Relaxed crystal structures

Cs2CaCrF6 (I4/mmm), relaxed in r2SCAN+U:
{"group": "I4/mmm", "cell": {"a": 6.069, "c": 9.488}, "sites": [["Cs", "4d", 0, 0.5, 0.25], ["Cr", "2a", 0, 0, 0], ["Ca", "2b", 0, 0, 0.5], ["F", "8h", 0.2335, 0.2335, 0], ["F", "4e", 0, 0, 0.2658]]}

CsCrZrF7 (Amm2), relaxed in r2SCAN+U:
{"group": "Amm2", "cell": {"a": 4.101, "b": 6.556, "c": 12.058}, "sites": [["Cs", "2b", 0.5, 0, 0.31], ["Zr", "2a", 0, 0, -0.0009], ["Cr", "2a", 0, 0, 0.6322], ["F", "2b", 0.5, 0, 0.0109], ["F", "2b", 0.5, 0, 0.6293], ["F", "2a", 0, 0, 0.8317], ["F", "4d", 0, 0.1879, 0.1446], ["F", "4d", 0, 0.2967, 0.9541]]}

CsScCrF6 (I-4m2), relaxed in r2SCAN+U:
{"group": "I-4m2", "cell": {"a": 5.734, "c": 9.479}, "sites": [["Cs", "2c", 0, 0.5, 0.25], ["Cr", "2a", 0, 0, 0], ["Sc", "2b", 0, 0, 0.5], ["F", "8g", 0.2454, 0.2454, 0], ["F", "4e", 0, 0, 0.2914]]}

CsCrF3 (C2/c), relaxed in r2SCAN+U:
{"group": "C2/c", "cell": {"a": 6.398, "b": 10.7, "c": 5.723, "beta": 88.28}, "sites": [["Cs", "4e", 0, 0.662, 0.25], ["Cr", "4a", 0, 0, 0], ["F", "4e", 0, 0.1318, 0.25], ["F", "8f", 0.2227, 0.9193, 0.1709]]}

Cs2CuCrF6 (Fm-3m), relaxed in r2SCAN+U:
{"group": "Fm-3m", "cell": {"a": 8.559}, "sites": [["Cs", "8c", 0.25, 0.25, 0.25], ["Cu", "4b", 0.5, 0.5, 0.5], ["Cr", "4a", 0, 0, 0], ["F", "24e", 0.228, 0, 0]]}

Cs2LiCrF6 (Fm-3m), relaxed in r2SCAN+U:
{"group": "Fm-3m", "cell": {"a": 8.537}, "sites": [["Cs", "8c", 0.25, 0.25, 0.25], ["Li", "4b", 0.5, 0.5, 0.5], ["Cr", "4a", 0, 0, 0], ["F", "24e", 0.2277, 0, 0]]}

CsCr2F5 (Cmmm), relaxed in r2SCAN+U:
{"group": "Cmmm", "cell": {"a": 5.056, "b": 12.377, "c": 3.98}, "sites": [["Cs", "2c", 0.5, 0, 0.5], ["Cr", "4i", 0, 0.1627, 0], ["F", "2a", 0, 0, 0], ["F", "4i", 0, 0.3203, 0], ["F", "4j", 0, 0.1559, 0.5]]}

CsRbCr2F6 (P4/m), relaxed in r2SCAN+U:
{"group": "P4/m", "cell": {"a": 6.286, "c": 4.053}, "sites": [["Rb", "1b", 0, 0, 0.5], ["Cs", "1d", 0.5, 0.5, 0.5], ["Cr", "2e", 0, 0.5, 0], ["F", "2f", 0, 0.5, 0.5], ["F", "4j", 0.2701, 0.2129, 0]]}

CsRbCr2F6 (P4/m), relaxed in r2SCAN:
{"group": "P4/m", "cell": {"a": 6.296, "c": 4.034}, "sites": [["Rb", "1b", 0, 0, 0.5], ["Cs", "1d", 0.5, 0.5, 0.5], ["Cr", "2e", 0, 0.5, 0], ["F", "2f", 0, 0.5, 0.5], ["F", "4j", 0.271, 0.2114, 0]]}
